Relaxed structures: monolayer MoS2 on Zr(10-10)

The learned potential PET-MAD placed the sheet on the contact. DFT then relaxed the sheet and the contact's outer planes.

The sheet on a slab of the contact (Mo10S20Zr30), relaxed in r2SCAN+rVV10:
60
Lattice="-1.5861 8.2419 0 -9.5169 -5.4946 0 0 0 24.5392" pbc="T T F"
Zr -9.041 -2.473 6.424
Zr -3.014 -0.824 6.424
Zr -5.551 1.374 6.424
Zr -8.089 3.572 6.424
Zr -2.062 5.22 6.424
Zr -6.027 -1.648 7.156
Zr 0 0 7.156
Zr -8.565 0.549 7.156
Zr -2.538 2.198 7.156
Zr -5.076 4.396 7.156
Zr -7.772 -3.571 9.063
Zr -4.283 0.275 9.063
Zr -6.82 2.473 9.063
Zr -0.793 4.121 9.063
Zr -3.331 6.319 9.063
Zr -4.758 -2.747 9.776
Zr -7.296 -0.549 9.776
Zr -1.269 1.099 9.776
Zr -9.834 1.648 9.776
Zr -3.807 3.297 9.776
Zr -1.971 4.953 11.615
Zr -8.006 3.505 11.743
Zr -8.854 -2.533 11.776
Zr -3.246 -0.519 11.828
Zr -5.474 1.573 12.258
Zr -8.595 0.603 12.379
Zr -5.196 4.661 12.359
Zr -1.633 7.929 12.363
Zr -6.138 -1.524 12.47
Zr -2.173 2.116 12.564
S -3.37 6.252 13.237
S -8.337 -1.989 14.345
S -3.528 0.688 14.347
S -6.72 0.743 14.35
S -0.409 0.953 14.444
S -9.971 0.89 14.512
S -8.279 3.567 14.475
S -4.866 -2.043 14.58
S -5.067 3.534 14.599
S -2.035 3.69 14.607
Mo -6.676 -1.099 15.978
Mo -5.113 1.639 16.043
Mo -8.263 -3.767 16.07
Mo -9.882 -1.005 16.089
Mo -2.013 1.729 16.098
Mo -8.307 1.762 16.059
Mo -6.722 4.376 16.144
Mo -2.139 7.253 16.052
Mo -3.393 -0.957 16.174
Mo -3.563 4.464 16.261
S -6.73 0.721 17.534
S -8.261 -1.922 17.577
S -5.099 -1.946 17.61
S -0.386 0.814 17.595
S -9.956 0.864 17.57
S -3.56 0.823 17.68
S -5.146 3.436 17.694
S -8.329 3.513 17.67
S -1.908 3.548 17.69
S -3.52 6.309 17.737

The sheet on a slab of the contact (Mo10S20Zr40), relaxed in r2SCAN+rVV10:
70
Lattice="-1.5861 8.2419 0 -9.5169 -5.4946 0 0 0 27.9104" pbc="T T F"
Zr -7.772 -3.571 6.874
Zr -4.283 0.275 6.874
Zr -6.82 2.473 6.874
Zr -0.793 4.121 6.874
Zr -3.331 6.319 6.874
Zr -4.758 -2.747 7.648
Zr -7.296 -0.549 7.648
Zr -1.269 1.099 7.648
Zr -9.834 1.648 7.648
Zr -3.807 3.297 7.648
Zr -9.041 -2.473 9.524
Zr -3.014 -0.824 9.524
Zr -5.551 1.374 9.524
Zr -8.089 3.572 9.524
Zr -2.062 5.22 9.524
Zr -6.027 -1.648 10.309
Zr 0 0 10.309
Zr -8.565 0.549 10.309
Zr -2.538 2.198 10.309
Zr -5.076 4.396 10.309
Zr -7.772 -3.571 12.264
Zr -4.283 0.275 12.264
Zr -6.82 2.473 12.264
Zr -0.793 4.121 12.264
Zr -3.331 6.319 12.264
Zr -4.758 -2.747 13.026
Zr -7.296 -0.549 13.026
Zr -1.269 1.099 13.026
Zr -9.834 1.648 13.026
Zr -3.807 3.297 13.026
Zr -7.986 3.286 14.827
Zr -9.265 -2.213 15.026
Zr -2.931 -0.918 14.982
Zr -5.377 1.29 14.979
Zr -1.971 5.381 15.485
Zr -6.082 -1.967 15.584
Zr -0.128 0.219 15.602
Zr -5.106 4.446 15.621
Zr -2.679 2.29 15.738
Zr -8.21 0.429 15.812
S -7.807 -3.683 16.451
S -9.556 -1.051 17.589
S -4.863 1.755 17.583
S -3.227 4.485 17.558
S -3.215 -0.921 17.695
S -6.46 -0.799 17.716
S -1.365 1.702 17.802
S -6.504 4.628 17.754
S -1.573 7.29 17.826
S -8.07 1.96 17.861
Mo -3.188 2.644 19.199
Mo -6.588 -2.738 19.305
Mo -8.047 -0.004 19.349
Mo -4.784 -0.02 19.306
Mo -6.399 2.746 19.337
Mo -1.629 5.389 19.272
Mo -4.825 5.503 19.28
Mo -9.425 -2.702 19.413
Mo -1.65 -0.12 19.373
Mo -9.597 2.717 19.513
S -6.418 -0.929 20.844
S -4.767 1.825 20.811
S -1.618 1.798 20.838
S -3.247 4.465 20.753
S -6.461 4.616 20.814
S -3.256 -0.989 20.893
S -9.603 -0.922 20.918
S -7.939 1.809 20.945
S -1.673 7.179 20.93
S -7.975 -3.678 20.988
